Relaxed crystal structures

Y2ScIrO6 (P21/c), relaxed in r2SCAN:
{"group": "P2_1/n", "cell": {"a": 5.364, "b": 5.754, "c": 7.704, "beta": 92.42}, "sites": [["Y", "4e", 0.9747, 0.0732, 0.2522], ["Sc", "2c", 0.5, 0, 0.5], ["Ir", "2b", 0.5, 0, 0], ["O", "4e", 0.1329, 0.4441, 0.2545], ["O", "4e", 0.6848, 0.3093, 0.0586], ["O", "4e", 0.6867, 0.3019, 0.4355]]}

Y3IrS6 (Ia-3), relaxed in r2SCAN:
{"group": "Ia-3", "cell": {"a": 12.301}, "sites": [["Y", "24d", 0.9521, 0, 0.25], ["Ir", "8b", 0.25, 0.25, 0.25], ["S", "48e", 0.3822, 0.1717, 0.376]]}

Li2Y14IrO14I19 (P-1), relaxed in r2SCAN:
{"group": "P-1", "cell": {"a": 8.848, "b": 12.515, "c": 12.332, "alpha": 101.77, "beta": 94.06, "gamma": 98.27}, "sites": [["Ir", "1a", 0, 0, 0], ["Li", "2i", 0.8992, 0.2894, 0.0013], ["I", "1c", 0, 0.5, 0], ["I", "2i", 0.1572, 0.2008, 0.0002], ["I", "2i", 0.2676, 0.9198, 0.0008], ["I", "2i", 0.032, 0.0499, 0.2283], ["I", "2i", 0.4699, 0.1973, 0.2533], ["I", "2i", 0.8937, 0.3446, 0.2554], ["I", "2i", 0.3276, 0.485, 0.2537], ["I", "2i", 0.7504, 0.6287, 0.2576], ["I", "2i", 0.1782, 0.7685, 0.2591], ["I", "2i", 0.606, 0.9095, 0.2571], ["Y", "2i", 0.2037, 0.3049, 0.4049], ["Y", "2i", 0.63, 0.4458, 0.41], ["Y", "2i", 0.0584, 0.59, 0.4131], ["Y", "2i", 0.4903, 0.7308, 0.414], ["Y", "2i", 0.9129, 0.8707, 0.4142], ["Y", "2i", 0.3467, 0.0144, 0.4086], ["Y", "2i", 0.7687, 0.1586, 0.4083], ["O", "2i", 0.2827, 0.1766, 0.491], ["O", "2i", 0.714, 0.3206, 0.4986], ["O", "2i", 0.1428, 0.464, 0.4981], ["O", "2i", 0.5724, 0.6073, 0.5023], ["O", "2i", 0, 0.7526, 0.5083], ["O", "2i", 0.4293, 0.8934, 0.5009], ["O", "2i", 0.8586, 0.0354, 0.5002]]}

Na2Y14IrO14I19 (P-1), relaxed in r2SCAN:
{"group": "P-1", "cell": {"a": 8.838, "b": 12.573, "c": 12.424, "alpha": 101.68, "beta": 93.99, "gamma": 98.15}, "sites": [["Ir", "1a", 0, 0, 0], ["Na", "2i", 0.8289, 0.2882, -0.0013], ["I", "1c", 0, 0.5, 0], ["I", "2i", 0.1363, 0.2056, 0.0002], ["I", "2i", 0.2836, 0.9441, 0], ["I", "2i", 0.0322, 0.0495, 0.2276], ["I", "2i", 0.4694, 0.1994, 0.2552], ["I", "2i", 0.8926, 0.3444, 0.2594], ["I", "2i", 0.3274, 0.4864, 0.2558], ["I", "2i", 0.7525, 0.6291, 0.2598], ["I", "2i", 0.1811, 0.7709, 0.263], ["I", "2i", 0.6075, 0.9088, 0.2591], ["Y", "2i", 0.2039, 0.3048, 0.4055], ["Y", "2i", 0.6304, 0.4463, 0.4114], ["Y", "2i", 0.0586, 0.5904, 0.4143], ["Y", "2i", 0.4908, 0.7315, 0.4154], ["Y", "2i", 0.913, 0.8713, 0.4151], ["Y", "2i", 0.3468, 0.0145, 0.4095], ["Y", "2i", 0.7691, 0.1588, 0.4088], ["O", "2i", 0.2824, 0.1764, 0.4906], ["O", "2i", 0.714, 0.3204, 0.4986], ["O", "2i", 0.1425, 0.4638, 0.4975], ["O", "2i", 0.5726, 0.6073, 0.5023], ["O", "2i", 0.0001, 0.7527, 0.5081], ["O", "2i", 0.4295, 0.8937, 0.5017], ["O", "2i", 0.8586, 0.0354, 0.4999]]}

Li2Y14IrO14I18Cl (P-1), relaxed in r2SCAN:
{"group": "P-1", "cell": {"a": 8.854, "b": 12.47, "c": 12.221, "alpha": 101.75, "beta": 94.14, "gamma": 98.29}, "sites": [["Ir", "1a", 0, 0, 0], ["Li", "2i", 0.9227, 0.3184, 0.0009], ["Cl", "1c", 0, 0.5, 0], ["I", "2i", 0.1583, 0.2012, 0.0002], ["I", "2i", 0.2632, 0.9144, 0.0009], ["I", "2i", 0.032, 0.0499, 0.2292], ["I", "2i", 0.4704, 0.1973, 0.251], ["I", "2i", 0.8952, 0.3469, 0.2524], ["I", "2i", 0.3267, 0.4851, 0.2502], ["I", "2i", 0.7499, 0.6278, 0.2543], ["I", "2i", 0.176, 0.7657, 0.2565], ["I", "2i", 0.6045, 0.909, 0.2549], ["Y", "2i", 0.204, 0.3048, 0.4037], ["Y", "2i", 0.6299, 0.4457, 0.4087], ["Y", "2i", 0.0581, 0.59, 0.4126], ["Y", "2i", 0.4895, 0.7306, 0.413], ["Y", "2i", 0.9125, 0.8706, 0.4133], ["Y", "2i", 0.3468, 0.0146, 0.4074], ["Y", "2i", 0.7686, 0.1581, 0.407], ["O", "2i", 0.2833, 0.177, 0.4914], ["O", "2i", 0.7142, 0.3205, 0.498], ["O", "2i", 0.1433, 0.464, 0.4982], ["O", "2i", 0.5721, 0.6071, 0.5023], ["O", "2i", -0.0002, 0.7528, 0.5091], ["O", "2i", 0.4289, 0.8934, 0.5008], ["O", "2i", 0.8585, 0.0355, 0.5007]]}

Li2Y14IrO14I7Br12 (P-1), relaxed in r2SCAN:
{"group": "P-1", "cell": {"a": 8.656, "b": 12.268, "c": 11.864, "alpha": 102.05, "beta": 94.1, "gamma": 98.27}, "sites": [["Ir", "1a", 0, 0, 0], ["Li", "2i", 0.8991, 0.2944, 0.0211], ["I", "1c", 0, 0.5, 0], ["I", "2i", 0.1643, 0.205, 0.0036], ["I", "2i", 0.2738, 0.9179, 0.0012], ["I", "2i", 0.0307, 0.048, 0.2308], ["Br", "2i", 0.4769, 0.2008, 0.2611], ["Br", "2i", 0.8938, 0.3495, 0.2607], ["Br", "2i", 0.3322, 0.4868, 0.2622], ["Br", "2i", 0.7509, 0.6319, 0.2671], ["Br", "2i", 0.1788, 0.767, 0.2668], ["Br", "2i", 0.6031, 0.9079, 0.2657], ["Y", "2i", 0.204, 0.3049, 0.3975], ["Y", "2i", 0.6294, 0.4445, 0.403], ["Y", "2i", 0.0573, 0.5888, 0.4056], ["Y", "2i", 0.4893, 0.7291, 0.4073], ["Y", "2i", 0.9116, 0.8679, 0.4089], ["Y", "2i", 0.346, 0.0115, 0.4016], ["Y", "2i", 0.7661, 0.1575, 0.4014], ["O", "2i", 0.2833, 0.1767, 0.4893], ["O", "2i", 0.7141, 0.3212, 0.4984], ["O", "2i", 0.1426, 0.4644, 0.4979], ["O", "2i", 0.572, 0.607, 0.5025], ["O", "2i", 0.0003, 0.7517, 0.5099], ["O", "2i", 0.4298, 0.8932, 0.5014], ["O", "2i", 0.858, 0.0356, 0.4996]]}

Y14Ag2IrO14I19 (P-1), relaxed in r2SCAN:
{"group": "P-1", "cell": {"a": 8.836, "b": 12.552, "c": 12.482, "alpha": 101.68, "beta": 93.99, "gamma": 98.28}, "sites": [["Ir", "1a", 0, 0, 0], ["Ag", "2i", 0.8811, 0.2867, -0.0011], ["I", "1c", 0, 0.5, 0], ["I", "2i", 0.1642, 0.1979, 0.0001], ["I", "2i", 0.2698, 0.9222, 0.0012], ["I", "2i", 0.0314, 0.0498, 0.2267], ["I", "2i", 0.4703, 0.1975, 0.256], ["I", "2i", 0.8937, 0.3456, 0.2599], ["I", "2i", 0.3273, 0.4855, 0.2562], ["I", "2i", 0.7516, 0.6295, 0.2603], ["I", "2i", 0.1791, 0.7698, 0.2637], ["I", "2i", 0.6064, 0.9101, 0.2601], ["Y", "2i", 0.2038, 0.3052, 0.4058], ["Y", "2i", 0.6302, 0.4462, 0.4111], ["Y", "2i", 0.0587, 0.5903, 0.4148], ["Y", "2i", 0.4906, 0.7311, 0.4153], ["Y", "2i", 0.9133, 0.8707, 0.4156], ["Y", "2i", 0.3467, 0.0145, 0.41], ["Y", "2i", 0.7687, 0.1589, 0.4095], ["O", "2i", 0.2824, 0.1765, 0.4906], ["O", "2i", 0.7135, 0.3206, 0.4984], ["O", "2i", 0.1431, 0.4639, 0.498], ["O", "2i", 0.5724, 0.6073, 0.5022], ["O", "2i", -0.0001, 0.7528, 0.5086], ["O", "2i", 0.4297, 0.8935, 0.5012], ["O", "2i", 0.8586, 0.0352, 0.4996]]}

Na2Y14IrO14I14Br5 (P-1), relaxed in r2SCAN:
{"group": "P-1", "cell": {"a": 8.831, "b": 12.504, "c": 12.211, "alpha": 101.82, "beta": 94.03, "gamma": 98.21}, "sites": [["Ir", "1a", 0, 0, 0], ["Na", "2i", 0.8864, 0.2881, -0.0012], ["Br", "1c", 0, 0.5, 0], ["Br", "2i", 0.1467, 0.1876, 0.0004], ["Br", "2i", 0.2537, 0.9301, 0.0002], ["I", "2i", 0.0322, 0.0494, 0.2286], ["I", "2i", 0.4689, 0.1965, 0.2488], ["I", "2i", 0.8931, 0.3436, 0.2558], ["I", "2i", 0.3254, 0.4838, 0.2496], ["I", "2i", 0.7518, 0.628, 0.2533], ["I", "2i", 0.18, 0.7694, 0.259], ["I", "2i", 0.6059, 0.9089, 0.2524], ["Y", "2i", 0.2041, 0.3046, 0.4043], ["Y", "2i", 0.6295, 0.4454, 0.4088], ["Y", "2i", 0.0586, 0.5899, 0.4122], ["Y", "2i", 0.4904, 0.7307, 0.4123], ["Y", "2i", 0.9127, 0.871, 0.4129], ["Y", "2i", 0.3472, 0.0148, 0.4074], ["Y", "2i", 0.7685, 0.1581, 0.4073], ["O", "2i", 0.2833, 0.1769, 0.4917], ["O", "2i", 0.7135, 0.3205, 0.4987], ["O", "2i", 0.1431, 0.4641, 0.4984], ["O", "2i", 0.5722, 0.6071, 0.5018], ["O", "2i", 0, 0.7526, 0.5077], ["O", "2i", 0.4295, 0.8934, 0.5009], ["O", "2i", 0.8582, 0.0352, 0.5002]]}

Na2Y14RhO14I14Br5 (P-1), relaxed in r2SCAN:
{"group": "P-1", "cell": {"a": 8.828, "b": 12.502, "c": 12.24, "alpha": 101.78, "beta": 94.02, "gamma": 98.21}, "sites": [["Rh", "1a", 0, 0, 0], ["Na", "2i", 0.8865, 0.2881, -0.0012], ["Br", "1c", 0, 0.5, 0], ["Br", "2i", 0.1464, 0.1869, 0.0003], ["Br", "2i", 0.253, 0.9301, 0.0001], ["I", "2i", 0.0325, 0.0497, 0.2305], ["I", "2i", 0.4688, 0.1965, 0.2493], ["I", "2i", 0.8932, 0.3435, 0.2562], ["I", "2i", 0.3253, 0.4838, 0.2502], ["I", "2i", 0.7519, 0.6281, 0.2536], ["I", "2i", 0.1802, 0.7695, 0.2591], ["I", "2i", 0.6061, 0.9092, 0.2529], ["Y", "2i", 0.204, 0.3046, 0.4048], ["Y", "2i", 0.6296, 0.4454, 0.4091], ["Y", "2i", 0.0586, 0.5898, 0.4122], ["Y", "2i", 0.4903, 0.7307, 0.4123], ["Y", "2i", 0.9128, 0.8711, 0.4129], ["Y", "2i", 0.3471, 0.015, 0.4077], ["Y", "2i", 0.7687, 0.1582, 0.4076], ["O", "2i", 0.2834, 0.177, 0.4921], ["O", "2i", 0.7136, 0.3205, 0.4988], ["O", "2i", 0.1431, 0.4641, 0.4985], ["O", "2i", 0.5722, 0.6071, 0.5017], ["O", "2i", 0, 0.7525, 0.5073], ["O", "2i", 0.4295, 0.8934, 0.5007], ["O", "2i", 0.8582, 0.0352, 0.5003]]}
